Relaxed point defects in RbGa3 (I-4m2)

Each is one defect in a periodic cell, named by the atoms that it adds and removes. Nearby atoms may have rearranged, and its site needn't be the most stable one. Unless it was free, the lattice is the bulk crystal's, which may come from another functional.

One Ga vacancy (Ga44Rb15, charge -1), relaxed in r2SCAN+rVV10:
59
Lattice="9.3784 3.1261 -7.4306 -3.1261 9.3784 -7.4306 9.3784 3.1261 7.4306" pbc="T T T"
Ga 7.672 12.488 -11.521
Ga 3.17 10.703 -10.75
Ga 9.411 10.707 -10.754
Rb 6.305 9.424 -9.326
Ga 10.216 12.525 -9.154
Ga 8.169 6.289 -9.043
Rb 3.203 9.374 -7.477
Ga 6.626 12.489 -7.509
Rb 9.379 3.138 -7.432
Ga 6.248 6.279 -7.41
Rb 9.321 9.437 -7.435
Ga 12.283 12.512 -7.438
Ga 6.302 4.349 -5.802
Ga 0.024 8.127 -5.84
Ga 6.207 8.2 -5.79
Ga 12.5 8.18 -5.829
Ga 12.43 10.599 -5.817
Ga 6.194 10.657 -5.832
Ga 12.498 14.428 -5.822
Rb 3.116 6.234 -5.538
Rb 9.399 6.251 -5.54
Rb 15.631 12.511 -5.513
Rb 9.386 12.507 -5.365
Ga 1.813 9.384 -4.299
Ga 4.459 3.131 -4.113
Ga 8.187 3.123 -4.082
Ga 4.362 9.375 -4.098
Ga 8.02 9.376 -4.133
Ga 10.633 9.355 -4.09
Ga 14.329 9.415 -4.123
Ga 6.315 4.931 -3.306
Ga 12.552 4.937 -3.338
Ga 0.022 4.983 -3.348
Ga 6.202 7.54 -3.311
Ga 12.539 7.543 -3.347
Ga 6.215 11.186 -3.294
Ga 12.503 11.192 -3.308
Rb 9.443 6.209 -1.903
Rb 15.605 6.244 -1.866
Rb 3.086 6.262 -1.886
Rb 9.38 12.499 -1.835
Ga 5.142 3.115 -1.607
Ga 7.621 3.144 -1.56
Ga 1.222 3.166 -1.619
Ga 4.908 9.337 -1.594
Ga 7.376 9.35 -1.609
Ga 11.268 9.354 -1.613
Ga 13.701 9.361 -1.612
Ga 3.165 3.139 -0.023
Rb 6.26 6.23 0.001
Rb 12.486 6.204 -0.013
Ga 9.326 9.328 -0.002
Ga 3.169 1.222 1.577
Ga 9.374 4.947 1.609
Ga 9.383 7.399 1.615
Rb 6.245 3.143 1.934
Ga 7.558 6.278 3.315
Ga 11.221 6.265 3.321
Ga 9.362 4.447 4.131

One Ga vacancy (Ga44Rb15, charge -3), relaxed in r2SCAN+rVV10:
59
Lattice="9.3784 3.1261 -7.4306 -3.1261 9.3784 -7.4306 9.3784 3.1261 7.4306" pbc="T T T"
Ga 7.616 12.494 -11.279
Ga 3.196 10.718 -10.777
Ga 9.408 10.694 -10.754
Rb 6.284 9.402 -9.31
Ga 10.16 12.505 -9.086
Ga 8.171 6.286 -9.034
Ga 6.595 12.502 -7.561
Rb 3.155 9.385 -7.456
Ga 12.295 12.517 -7.484
Ga 6.254 6.266 -7.403
Rb -3.08 9.38 -7.429
Rb 9.33 9.469 -7.445
Ga 6.22 10.667 -5.85
Ga 6.277 4.327 -5.826
Ga 0.027 8.147 -5.801
Ga 6.244 8.208 -5.806
Ga 12.537 8.182 -5.843
Ga 12.476 10.611 -5.844
Ga 12.452 14.403 -5.84
Rb 3.116 6.234 -5.521
Rb 9.411 6.257 -5.518
Rb 15.637 12.555 -5.509
Rb 9.381 12.502 -5.409
Ga 8.155 3.199 -4.16
Ga 1.836 9.371 -4.154
Ga 4.423 3.118 -4.12
Ga 4.392 9.316 -4.122
Ga 8.059 9.376 -4.132
Ga 10.671 9.352 -4.124
Ga 14.346 9.403 -4.113
Ga 6.288 4.924 -3.31
Ga 12.55 4.936 -3.344
Ga 0.045 4.983 -3.317
Ga 6.232 7.547 -3.31
Ga 12.538 7.536 -3.333
Ga 6.21 11.177 -3.325
Ga 12.527 11.204 -3.326
Rb 9.42 6.229 -1.909
Rb 15.619 6.23 -1.856
Rb 3.114 6.278 -1.884
Rb 9.384 12.501 -1.851
Ga 5.103 3.093 -1.626
Ga 7.574 3.137 -1.592
Ga 1.224 3.166 -1.631
Ga 13.706 9.341 -1.598
Ga 4.956 9.377 -1.599
Ga 7.418 9.364 -1.622
Ga 11.276 9.372 -1.624
Ga 3.158 3.106 -0.012
Rb 6.263 6.234 -0.005
Rb 12.465 6.155 -0.025
Ga 9.346 9.361 0.009
Ga 3.155 1.2 1.617
Ga 9.31 4.941 1.567
Ga 9.372 7.399 1.604
Rb 6.227 3.117 1.94
Ga 7.55 6.305 3.329
Ga 11.2 6.275 3.283
Ga 9.362 4.444 4.098

One Ga vacancy (Ga44Rb15, charge -2, atomic moments summing to 0.6 μB), relaxed in r2SCAN+rVV10:
59
Lattice="9.3784 3.1261 -7.4306 -3.1261 9.3784 -7.4306 9.3784 3.1261 7.4306" pbc="T T T"
Ga 7.649 12.497 -11.432
Ga 3.179 10.71 -10.765
Ga 9.403 10.703 -10.754
Rb 6.297 9.416 -9.32
Ga 10.17 12.516 -9.114
Ga 8.171 6.29 -9.037
Rb 3.179 9.38 -7.456
Ga 6.618 12.494 -7.535
Ga 12.279 12.515 -7.465
Ga 6.252 6.273 -7.406
Rb 9.325 9.458 -7.44
Ga 6.298 4.336 -5.814
Ga 0.022 8.14 -5.822
Ga 6.221 8.204 -5.798
Ga 12.521 8.181 -5.837
Ga 12.445 10.605 -5.83
Ga 6.215 10.659 -5.841
Ga 12.476 14.412 -5.832
Rb 3.115 6.237 -5.532
Rb 9.408 6.254 -5.53
Rb 15.629 12.533 -5.513
Rb 9.384 12.505 -5.382
Ga 1.821 9.377 -4.221
Ga 4.443 3.134 -4.118
Ga 8.172 3.162 -4.12
Ga 4.378 9.345 -4.108
Ga 10.651 9.348 -4.106
Ga 8.039 9.37 -4.129
Ga 14.337 9.407 -4.119
Ga 6.303 4.93 -3.308
Ga 12.545 4.937 -3.34
Ga 0.028 4.984 -3.332
Ga 6.217 7.543 -3.309
Ga 12.536 7.538 -3.341
Ga 6.214 11.18 -3.31
Ga 12.51 11.196 -3.316
Rb 9.43 6.22 -1.905
Rb 15.608 6.232 -1.863
Rb 3.102 6.27 -1.885
Rb 9.381 12.501 -1.837
Ga 5.129 3.107 -1.617
Ga 7.605 3.141 -1.577
Ga 1.225 3.162 -1.623
Ga 4.928 9.348 -1.596
Ga 13.704 9.347 -1.606
Ga 7.394 9.357 -1.612
Ga 11.271 9.363 -1.617
Rb 0.018 0.005 -0.001
Ga 3.169 3.123 -0.018
Rb 6.265 6.231 -0.004
Rb 12.477 6.178 -0.018
Ga 9.333 9.346 0.004
Ga 3.172 1.212 1.597
Ga 9.352 4.948 1.589
Ga 9.374 7.401 1.611
Rb 6.242 3.128 1.936
Ga 7.555 6.289 3.323
Ga 11.21 6.274 3.304
Ga 9.365 4.446 4.115

One interstitial Rb atom (Ga45Rb16, charge +1), loosely relaxed in r2SCAN+rVV10:
61
Lattice="9.3784 3.1261 -7.4306 -3.1261 9.3784 -7.4306 9.3784 3.1261 7.4306" pbc="T T T"
Ga 7.54 12.41 -11.651
Ga 3.132 10.73 -10.772
Ga 9.404 10.689 -10.634
Rb 6.299 9.41 -9.369
Ga 8.122 12.648 -9.259
Ga 10.653 12.66 -9.261
Ga 8.178 6.115 -9.195
Ga 6.347 6.242 -7.475
Rb 3.264 9.436 -7.487
Ga 12.482 12.566 -7.485
Rb 9.455 8.39 -7.356
Rb 9.392 11.273 -6.756
Ga 6.309 4.356 -5.854
Ga 6.334 8.17 -5.859
Ga 6.258 10.603 -5.865
Ga 12.531 10.599 -5.866
Ga 12.514 8.158 -5.838
Ga 12.431 14.433 -5.823
Ga 0.026 8.083 -5.707
Rb 3.189 6.316 -5.643
Rb 15.596 12.5 -5.59
Rb 9.419 6.08 -5.194
Rb 9.399 12.932 -4.374
Ga 8.093 3.081 -4.162
Ga 4.466 3.377 -4.16
Ga 1.901 9.378 -4.225
Ga 4.462 9.355 -4.177
Ga 14.347 9.409 -4.161
Ga 8.128 9.379 -4.138
Ga 10.685 9.385 -4.122
Ga 12.506 5.022 -3.424
Ga 6.294 11.179 -3.359
Ga -0.036 4.943 -3.292
Ga 6.362 4.996 -3.341
Ga 6.315 7.576 -3.346
Ga 12.51 7.6 -3.331
Ga 12.504 11.221 -3.346
Rb 3.132 6.27 -1.947
Rb 15.63 6.277 -1.95
Ga 1.275 2.927 -1.779
Rb 9.405 6.334 -1.76
Ga 5.028 3.09 -1.675
Ga 7.478 3.209 -1.663
Ga 5.037 9.412 -1.678
Ga 13.773 9.411 -1.661
Ga 7.475 9.38 -1.639
Ga 11.326 9.369 -1.629
Rb 9.418 12.316 -1.379
Ga 9.414 3.179 -0.06
Rb 18.68 6.258 -0.055
Ga 3.105 3.078 -0.027
Rb 12.547 6.209 -0.039
Rb 6.228 6.254 -0.048
Ga 9.387 9.349 0.027
Ga 3.158 1.191 1.623
Ga 9.448 5.037 1.601
Ga 9.354 7.469 1.62
Rb 6.274 3.146 1.858
Ga 7.525 6.263 3.233
Ga 11.236 6.511 3.241
Ga 9.368 4.391 4.015

One interstitial Ga atom (Ga46Rb15, charge +1), relaxed in r2SCAN+rVV10:
61
Lattice="9.3784 3.1261 -7.4306 -3.1261 9.3784 -7.4306 9.3784 3.1261 7.4306" pbc="T T T"
Ga 7.572 12.539 -11.563
Ga 9.368 10.682 -10.746
Ga 3.32 10.793 -10.68
Rb 6.307 9.363 -9.247
Ga 8.178 6.22 -9.062
Ga 8.077 12.487 -9.071
Ga 10.52 12.485 -9.024
Ga 12.5 12.489 -7.458
Ga 6.298 6.236 -7.422
Rb 3.052 9.383 -7.437
Rb 9.44 9.41 -7.409
Ga 12.708 10.469 -5.863
Ga 6.247 4.397 -5.763
Ga 6.262 8.137 -5.801
Ga 12.471 8.083 -5.769
Ga 0.013 8.168 -5.812
Ga 6.05 10.54 -5.833
Ga 12.638 14.503 -5.849
Rb 8.598 12.523 -5.669
Rb 3.13 6.25 -5.55
Rb 9.392 6.282 -5.504
Rb 15.651 12.524 -5.491
Ga 11.453 12.455 -4.934
Ga 4.409 3.125 -4.153
Ga 8.171 3.238 -4.137
Ga 1.828 9.341 -4.092
Ga 4.374 9.324 -4.067
Ga 14.416 9.294 -4.105
Ga 8.082 9.406 -4.141
Ga 10.697 9.396 -4.124
Ga 12.566 4.936 -3.305
Ga -0.027 4.96 -3.319
Ga 6.311 4.993 -3.289
Ga 12.595 7.511 -3.268
Ga 6.299 7.573 -3.303
Ga 6.212 11.186 -3.335
Ga 12.731 11.068 -3.199
Rb 9.424 12.506 -2.013
Rb 15.688 6.221 -1.867
Rb 3.13 6.264 -1.934
Rb 9.426 6.275 -1.851
Ga 1.223 3.159 -1.658
Ga 4.977 3.158 -1.705
Ga 7.414 3.19 -1.66
Ga 11.307 9.329 -1.661
Ga 13.769 9.303 -1.578
Ga 5.08 9.387 -1.614
Ga 7.499 9.398 -1.638
Rb 0.096 0.042 -0.034
Ga 3.115 3.108 -0.02
Ga 9.188 3.126 -0.031
Rb 6.271 6.248 -0.019
Rb 12.547 6.188 0.01
Ga 9.4 9.404 -0.014
Ga 3.133 1.213 1.623
Ga 9.185 5.089 1.588
Ga 9.397 7.498 1.608
Rb 6.199 3.102 1.918
Ga 7.533 6.26 3.331
Ga 11.196 6.287 3.282
Ga 9.349 4.451 4.07

One interstitial Ga atom (Ga46Rb15, charge +3), relaxed in r2SCAN+rVV10:
61
Lattice="9.3784 3.1261 -7.4306 -3.1261 9.3784 -7.4306 9.3784 3.1261 7.4306" pbc="T T T"
Ga 7.512 12.442 -11.548
Ga 9.373 10.669 -10.66
Ga 3.129 10.769 -10.715
Rb 6.262 9.434 -9.289
Ga 8.108 6.274 -9.049
Ga 8.131 12.427 -8.983
Ga 10.625 12.425 -8.979
Ga 6.255 6.308 -7.386
Rb 9.361 9.362 -7.394
Rb 3.153 9.489 -7.393
Ga 12.548 12.596 -7.44
Ga 0.013 10.404 -5.997
Ga 12.503 8.44 -5.947
Ga 6.219 4.374 -5.793
Ga 6.237 8.221 -5.787
Ga 6.26 10.641 -5.788
Ga 12.486 14.458 -5.78
Ga -0.006 8.029 -5.715
Ga 12.506 10.824 -5.717
Rb 3.149 6.283 -5.511
Rb 9.174 6.287 -5.529
Rb 9.351 12.576 -5.532
Rb 15.629 12.56 -5.539
Ga 12.466 6.277 -4.855
Ga 4.403 3.179 -4.066
Ga 8.079 3.168 -4.116
Ga 1.867 9.333 -4.113
Ga 4.417 9.388 -4.098
Ga 8.082 9.478 -4.101
Ga 10.633 9.54 -4.099
Ga 14.385 9.561 -4.118
Ga 0.012 4.966 -3.282
Ga 6.269 5.008 -3.309
Ga 6.276 7.607 -3.315
Ga 6.22 11.254 -3.313
Ga 12.534 11.321 -3.231
Ga 12.52 4.671 -3.081
Ga 12.522 7.947 -3.127
Rb 3.154 6.29 -1.922
Rb 9.443 6.309 -1.9
Rb 15.578 6.303 -1.891
Rb 9.358 12.558 -1.946
Ga 1.142 3.164 -1.608
Ga 5.103 3.189 -1.611
Ga 7.515 3.214 -1.618
Ga 5.041 9.411 -1.64
Ga 7.462 9.448 -1.64
Ga 11.258 9.531 -1.555
Ga 13.743 9.564 -1.547
Ga 3.122 3.185 -0.086
Ga 9.366 3.176 0.044
Rb 6.305 6.341 -0.007
Rb 12.506 6.318 0.037
Rb 18.711 6.268 -0.008
Ga 9.335 9.385 -0.009
Ga 9.412 5.102 1.639
Ga 9.4 7.523 1.652
Rb 6.426 3.201 1.904
Ga 7.56 6.318 3.317
Ga 11.231 6.294 3.365
Ga 9.36 4.473 4.121

One interstitial Ga atom (Ga46Rb15, charge -1), loosely relaxed in r2SCAN+rVV10:
61
Lattice="9.3784 3.1261 -7.4306 -3.1261 9.3784 -7.4306 9.3784 3.1261 7.4306" pbc="T T T"
Ga 7.583 12.512 -11.545
Ga 3.163 10.746 -10.753
Ga 9.376 10.68 -10.739
Rb 6.28 9.393 -9.305
Ga 8.154 6.247 -9.071
Ga 8.208 12.525 -9.068
Ga 10.666 12.532 -9.108
Rb 0.347 9.627 -8.999
Ga 6.203 6.284 -7.455
Rb 3.301 9.4 -7.427
Rb 9.354 9.468 -7.399
Ga 6.329 12.464 -7.376
Ga 12.572 12.481 -7.42
Rb 9.657 12.873 -5.856
Ga 6.233 4.381 -5.803
Ga 6.214 8.106 -5.797
Ga 0.034 8.176 -5.803
Ga 12.509 8.178 -5.782
Ga 12.477 10.6 -5.779
Ga 12.641 14.461 -5.821
Rb 9.461 6.072 -5.703
Rb 3.063 6.203 -5.558
Ga 6.461 10.626 -5.597
Rb 15.644 12.517 -5.522
Ga 8.129 8.816 -4.317
Ga 4.386 9.173 -4.236
Ga 4.436 3.154 -4.108
Ga 8.136 3.183 -4.111
Ga 10.6 9.24 -4.143
Ga 1.871 9.3 -4.145
Ga 14.356 9.42 -4.128
Ga 8.093 11.294 -3.741
Ga -0.034 4.962 -3.321
Ga 6.216 4.962 -3.305
Ga 12.571 4.97 -3.302
Ga 12.563 7.568 -3.313
Ga 12.451 11.232 -3.332
Ga 6.072 7.505 -3.223
Ga 5.645 11.236 -3.113
Rb 9.33 6.289 -1.959
Ga 7.529 9.624 -1.862
Rb 3.06 6.217 -1.843
Rb 15.492 6.355 -1.729
Ga 11.226 9.407 -1.685
Ga 13.678 9.415 -1.662
Ga 1.216 3.127 -1.637
Ga 7.533 3.139 -1.611
Ga 5.103 3.208 -1.604
Ga 5.02 9.279 -1.639
Rb 6.385 12.422 -0.059
Ga 3.167 3.182 0.024
Rb 6.27 6.275 0.019
Rb 12.4 6.39 -0.036
Ga 9.311 9.423 -0.03
Ga 9.344 7.474 1.613
Ga 3.192 1.246 1.671
Ga 9.395 5.026 1.655
Rb 6.309 3.099 1.985
Ga 7.543 6.25 3.316
Ga 11.214 6.266 3.326
Ga 9.386 4.354 4.13

One interstitial Ga atom (Ga46Rb15, charge -3), loosely relaxed in r2SCAN+rVV10:
61
Lattice="9.3784 3.1261 -7.4306 -3.1261 9.3784 -7.4306 9.3784 3.1261 7.4306" pbc="T T T"
Ga 7.505 12.56 -11.574
Ga 2.85 10.414 -10.814
Ga 9.359 10.733 -10.77
Ga 8.106 6.233 -9.092
Rb 6.548 9.511 -9.059
Ga 10.604 12.533 -9.08
Ga 8.158 12.567 -9.099
Rb 3.114 9.263 -7.587
Ga 6.176 6.225 -7.447
Ga 12.524 12.485 -7.41
Rb 15.477 15.576 -7.438
Rb 9.564 9.522 -7.331
Ga 6.21 4.342 -5.794
Ga 6.276 8.144 -5.807
Ga 0.004 8.193 -5.836
Ga 12.493 8.166 -5.794
Ga 6.299 10.594 -5.79
Rb 9.163 12.833 -5.768
Ga 12.476 14.392 -5.76
Rb 9.278 6.109 -5.695
Rb 3.094 6.308 -5.58
Ga 12.477 10.696 -5.609
Rb 15.764 12.586 -5.611
Ga 14.395 9.078 -4.27
Ga 4.368 3.196 -4.153
Ga 10.617 8.673 -4.16
Ga 1.831 9.397 -4.163
Ga 4.412 9.357 -4.164
Ga 8.037 3.11 -4.112
Ga 8.206 9.353 -4.122
Ga 10.892 11.22 -3.665
Ga 13.624 11.36 -3.399
Ga -0.09 4.985 -3.32
Ga 6.17 4.978 -3.325
Ga 12.544 4.974 -3.32
Ga 6.229 7.564 -3.32
Ga 6.279 11.199 -3.341
Ga 12.657 7.475 -3.177
Rb 9.308 6.227 -1.912
Rb 15.664 6.231 -1.884
Rb 3.107 6.266 -1.883
Ga 11.235 9.504 -1.802
Ga 5.002 3.01 -1.699
Ga 7.428 3.088 -1.704
Ga 5.019 9.41 -1.674
Ga 7.476 9.382 -1.676
Ga 13.736 9.434 -1.725
Ga 1.167 3.229 -1.636
Rb 9.045 12.688 -1.619
Ga 3.128 3.19 -0.012
Ga 9.315 3.152 -0.022
Rb 6.181 6.287 -0.018
Rb 12.45 6.429 -0.041
Ga 9.413 9.39 -0.042
Ga 3.091 1.263 1.636
Ga 9.284 5.082 1.591
Ga 9.346 7.501 1.612
Rb 6.261 3.004 1.788
Ga 7.496 6.179 3.284
Ga 11.172 6.358 3.299
Ga 9.379 4.461 4.089

One interstitial Ga atom (Ga46Rb15, charge -2, atomic moments summing to 0.5 μB), loosely relaxed in r2SCAN+rVV10:
61
Lattice="9.3784 3.1261 -7.4306 -3.1261 9.3784 -7.4306 9.3784 3.1261 7.4306" pbc="T T T"
Ga 7.508 12.548 -11.584
Ga 2.902 10.491 -10.778
Ga 9.356 10.733 -10.776
Ga 8.121 6.218 -9.093
Rb 6.528 9.504 -9.086
Ga 10.594 12.535 -9.071
Ga 8.147 12.565 -9.107
Rb 3.098 9.305 -7.547
Ga 6.216 6.195 -7.43
Rb 9.526 9.522 -7.364
Ga 12.505 12.465 -7.396
Rb 15.486 15.539 -7.427
Ga 6.235 4.318 -5.792
Ga 6.252 8.135 -5.823
Ga -0.02 8.197 -5.834
Ga 12.535 8.151 -5.8
Ga 6.288 10.587 -5.805
Rb 9.141 12.846 -5.797
Ga 12.474 14.377 -5.757
Rb 9.305 6.111 -5.699
Rb 3.106 6.307 -5.566
Ga 12.442 10.658 -5.598
Rb 15.68 12.504 -5.519
Ga 14.405 9.132 -4.255
Ga 4.374 3.191 -4.158
Ga 10.621 8.832 -4.231
Ga 8.144 9.258 -4.153
Ga 8.052 3.116 -4.108
Ga 1.831 9.397 -4.148
Ga 4.41 9.355 -4.149
Ga 10.863 11.323 -3.685
Ga -0.078 4.981 -3.336
Ga 6.187 4.967 -3.328
Ga 12.545 4.97 -3.322
Ga 6.201 7.541 -3.328
Ga 6.296 11.18 -3.348
Ga 12.646 7.489 -3.237
Ga 13.432 11.302 -3.218
Rb 9.356 6.279 -1.962
Rb 15.674 6.197 -1.893
Rb 3.105 6.26 -1.883
Ga 11.293 9.594 -1.827
Ga 5.008 3.049 -1.696
Ga 7.437 3.098 -1.697
Ga 13.776 9.306 -1.679
Ga 5.03 9.357 -1.65
Ga 7.485 9.387 -1.68
Ga 1.178 3.235 -1.644
Rb 9.032 12.714 -1.609
Ga 9.431 9.433 -0.06
Ga 3.133 3.188 -0.013
Ga 9.314 3.156 -0.029
Rb 6.209 6.256 -0.033
Rb 12.46 6.424 -0.047
Ga 3.105 1.265 1.638
Ga 9.284 5.095 1.573
Ga 9.377 7.515 1.582
Rb 6.27 3.03 1.81
Ga 7.515 6.175 3.281
Ga 11.18 6.354 3.293
Ga 9.389 4.452 4.074

Rb in place of one Ga atom (Ga44Rb16, charge +2), loosely relaxed in r2SCAN+rVV10:
60
Lattice="9.3784 3.1261 -7.4306 -3.1261 9.3784 -7.4306 9.3784 3.1261 7.4306" pbc="T T T"
Ga 2.7 10.448 -10.763
Ga 9.421 10.723 -10.739
Rb 6.285 9.394 -9.353
Ga 10.971 12.512 -9.293
Ga 8.218 6.298 -9.091
Ga 8.49 12.505 -8.981
Rb 3.227 9.358 -7.489
Ga 6.285 6.262 -7.439
Rb 9.463 9.493 -7.449
Ga 12.499 12.394 -7.354
Ga 6.424 12.537 -7.446
Rb 15.582 15.589 -7.438
Ga 12.226 14.361 -5.917
Ga 6.231 4.341 -5.816
Rb 9.31 6.505 -5.764
Ga 12.553 8.092 -5.765
Ga -0.109 8.19 -5.758
Ga 6.251 8.152 -5.819
Ga 12.497 10.507 -5.77
Ga 6.301 10.576 -5.841
Rb 3.101 6.242 -5.54
Rb 15.602 12.476 -5.538
Rb 9.314 12.457 -5.343
Ga 1.921 9.29 -4.337
Ga 4.445 9.315 -4.167
Ga 7.446 2.74 -4.115
Ga 4.332 3.123 -4.13
Rb 10.039 3.956 -4.065
Ga 10.679 9.258 -4.086
Ga 8.073 9.352 -4.13
Ga 14.374 9.422 -4.111
Ga 6.185 4.946 -3.322
Ga 0.058 5.031 -3.292
Ga 12.9 4.981 -3.261
Ga 6.241 7.529 -3.328
Ga 12.684 7.517 -3.283
Ga 12.433 11.085 -3.284
Ga 6.224 11.185 -3.344
Rb 3.173 6.162 -1.88
Rb 9.362 6.418 -1.774
Rb 15.752 6.352 -1.824
Ga 7.558 3.144 -1.651
Ga 4.999 9.343 -1.657
Rb 9.289 12.432 -1.739
Ga 5.081 3.032 -1.642
Ga 1.313 3.112 -1.645
Ga 11.29 9.331 -1.611
Ga 7.461 9.373 -1.62
Ga 13.75 9.366 -1.621
Ga 3.212 3.088 0.025
Rb 6.217 6.205 -0.003
Rb 12.468 6.251 -0.026
Ga 9.373 9.416 0.046
Ga 9.399 5.055 1.627
Ga 3.306 1.248 1.656
Ga 9.367 7.501 1.652
Rb 6.365 3.126 1.921
Ga 7.587 6.304 3.302
Ga 11.157 6.306 3.285
Ga 9.38 4.432 4.1

Rb in place of one Ga atom (Ga44Rb16, charge +4), loosely relaxed in r2SCAN+rVV10:
60
Lattice="9.3784 3.1261 -7.4306 -3.1261 9.3784 -7.4306 9.3784 3.1261 7.4306" pbc="T T T"
Ga 7.519 12.467 -11.795
Ga 9.279 10.639 -10.824
Ga 3.248 10.736 -10.783
Rb 6.259 9.211 -9.442
Ga 7.731 12.441 -9.24
Ga 10.291 12.514 -9.064
Ga 8.292 6.211 -9.038
Ga 6.279 6.095 -7.68
Rb 3.111 9.344 -7.478
Ga 12.27 12.491 -7.469
Rb 9.348 9.386 -7.416
Rb 6.079 12.402 -6.395
Ga 6.256 4.315 -5.94
Ga -0.014 8.197 -5.906
Ga 6.174 9.437 -5.886
Ga 12.42 10.599 -5.851
Ga 12.396 14.376 -5.854
Ga 12.573 8.191 -5.846
Rb 3.076 6.247 -5.603
Rb 9.616 6.232 -5.558
Rb 15.393 12.545 -5.604
Rb 9.41 12.522 -5.466
Ga 6.354 7.04 -5.43
Ga 8.115 3.148 -4.428
Ga 1.733 9.345 -4.169
Ga 4.554 3.157 -4.139
Ga 8.078 9.369 -4.077
Ga 10.657 9.375 -4.139
Ga 14.335 9.421 -4.134
Ga 4.282 9.375 -4.033
Ga 12.387 4.903 -3.353
Ga 6.371 4.996 -3.392
Ga 12.48 7.556 -3.377
Ga 6.212 11.084 -3.377
Ga 12.513 11.229 -3.378
Ga 0.117 4.868 -3.14
Ga 6.17 7.651 -3.03
Rb 9.425 12.605 -1.963
Ga 7.93 3.231 -1.904
Rb 15.615 6.177 -1.91
Rb 3.137 6.263 -1.886
Rb 9.397 6.46 -1.9
Ga 11.309 9.434 -1.689
Ga 13.688 9.359 -1.68
Ga 5.384 3.134 -1.585
Ga 7.346 9.453 -1.59
Ga 1.36 3.142 -1.515
Ga 4.884 9.381 -1.542
Ga 9.349 9.629 -0.246
Rb 12.527 6.302 -0.052
Ga 3.355 3.161 -0.023
Rb 6.319 6.217 0.058
Ga 3.22 1.25 1.572
Ga 9.58 5.95 1.692
Ga 9.198 8.352 1.808
Rb 6.073 3.119 2.085
Ga 7.546 6.283 3.365
Ga 11.42 6.254 3.484
Ga 9.419 4.527 4.052
Rb 9.412 3.143 7.277

Rb in place of one Ga atom (Ga44Rb16, charge -2), loosely relaxed in r2SCAN+rVV10:
60
Lattice="9.3784 3.1261 -7.4306 -3.1261 9.3784 -7.4306 9.3784 3.1261 7.4306" pbc="T T T"
Ga 7.65 12.431 -11.588
Ga 3.155 10.701 -10.837
Ga 9.42 10.708 -10.719
Rb 6.255 9.261 -9.418
Ga 10.663 12.52 -9.284
Ga 8.249 6.268 -9.061
Rb 7.707 12.507 -8.266
Ga 6.3 6.263 -7.461
Rb 3.206 9.507 -7.491
Ga 12.452 12.501 -7.478
Rb 9.481 9.287 -7.447
Ga 6.264 4.343 -5.879
Ga 12.56 8.172 -5.853
Ga 12.512 10.584 -5.873
Ga 12.5 14.412 -5.89
Ga 0.074 8.097 -5.822
Ga 6.324 8.16 -5.834
Ga 6.215 10.613 -5.841
Rb 3.161 6.246 -5.587
Rb 15.652 12.477 -5.613
Rb 9.474 6.196 -5.537
Rb 9.476 12.491 -5.274
Ga 8.196 3.126 -4.315
Ga 1.915 9.257 -4.288
Ga 4.418 3.123 -4.221
Ga 4.471 9.262 -4.199
Ga 8.101 9.325 -4.182
Ga 10.685 9.34 -4.15
Ga 14.358 9.44 -4.128
Ga 6.285 4.928 -3.395
Ga 12.494 11.206 -3.351
Ga 12.491 4.86 -3.339
Ga 0.109 4.978 -3.335
Ga 6.294 7.519 -3.31
Ga 12.478 7.535 -3.34
Ga 6.259 11.163 -3.349
Ga 7.568 3.11 -1.881
Rb 3.173 6.287 -1.935
Rb 9.368 6.309 -1.919
Ga 5.093 3.132 -1.755
Rb 9.427 12.487 -1.804
Ga 1.307 3.15 -1.658
Rb 15.71 6.251 -1.676
Ga 7.484 9.317 -1.675
Ga 5.028 9.358 -1.667
Ga 11.306 9.396 -1.645
Ga 13.736 9.369 -1.639
Rb 12.53 6.314 -0.069
Rb 6.362 12.468 -0.067
Ga 3.254 3.104 -0.03
Rb 6.259 6.069 0.001
Ga 9.382 9.347 -0.026
Ga 8.127 3.081 0.503
Ga 3.254 1.191 1.603
Ga 9.281 4.964 1.604
Ga 9.403 7.41 1.59
Rb 5.904 3.103 2.591
Ga 11.243 6.284 3.248
Ga 7.588 6.286 3.324
Ga 9.424 4.434 4.105

Rb in place of one Ga atom (Ga44Rb16, charge +1, atomic moments summing to 0.6 μB), loosely relaxed in r2SCAN+rVV10:
60
Lattice="9.3784 3.1261 -7.4306 -3.1261 9.3784 -7.4306 9.3784 3.1261 7.4306" pbc="T T T"
Ga 9.323 10.758 -10.753
Ga 2.673 10.446 -10.749
Rb 6.255 9.401 -9.32
Ga 10.844 12.498 -9.174
Ga 8.214 6.273 -9.09
Ga 8.404 12.539 -8.991
Rb 3.2 9.342 -7.466
Rb 9.466 9.536 -7.462
Ga 6.286 6.25 -7.432
Ga 12.566 12.4 -7.404
Ga 6.377 12.545 -7.447
Ga 12.248 14.344 -5.921
Ga 6.227 4.323 -5.816
Rb 9.328 6.554 -5.798
Ga 12.566 8.118 -5.777
Ga -0.064 8.196 -5.769
Ga 6.262 8.156 -5.813
Ga 12.555 10.543 -5.774
Ga 6.292 10.579 -5.836
Rb 3.111 6.246 -5.533
Rb 15.644 12.472 -5.528
Rb 9.316 12.458 -5.407
Rb 10.005 3.948 -4.165
Ga 1.919 9.293 -4.237
Ga 7.432 2.723 -4.089
Ga 4.322 3.114 -4.134
Ga 4.457 9.304 -4.129
Ga 10.706 9.258 -4.116
Ga 8.116 9.356 -4.124
Ga 14.394 9.399 -4.114
Ga 6.173 4.944 -3.327
Ga 0.016 5.047 -3.289
Ga 12.827 4.963 -3.252
Ga 6.284 7.531 -3.327
Ga 12.678 7.5 -3.293
Ga 12.437 11.083 -3.29
Ga 6.25 11.177 -3.349
Rb 3.165 6.202 -1.895
Rb 15.74 6.295 -1.836
Rb 9.384 6.387 -1.786
Rb 9.275 12.44 -1.736
Ga 5.073 3.042 -1.643
Ga 1.303 3.131 -1.636
Ga 7.536 3.155 -1.637
Ga 5.083 9.345 -1.64
Ga 11.312 9.309 -1.631
Ga 7.52 9.36 -1.624
Ga 13.768 9.361 -1.631
Ga 3.215 3.098 0.03
Rb 6.234 6.217 -0.007
Rb 12.45 6.25 -0.024
Ga 9.422 9.412 0.04
Rb 6.196 12.444 -0.029
Ga 9.382 5.056 1.627
Ga 3.334 1.245 1.666
Ga 9.385 7.497 1.652
Rb 6.362 3.12 1.926
Ga 7.581 6.29 3.3
Ga 11.146 6.311 3.296
Ga 9.379 4.427 4.102
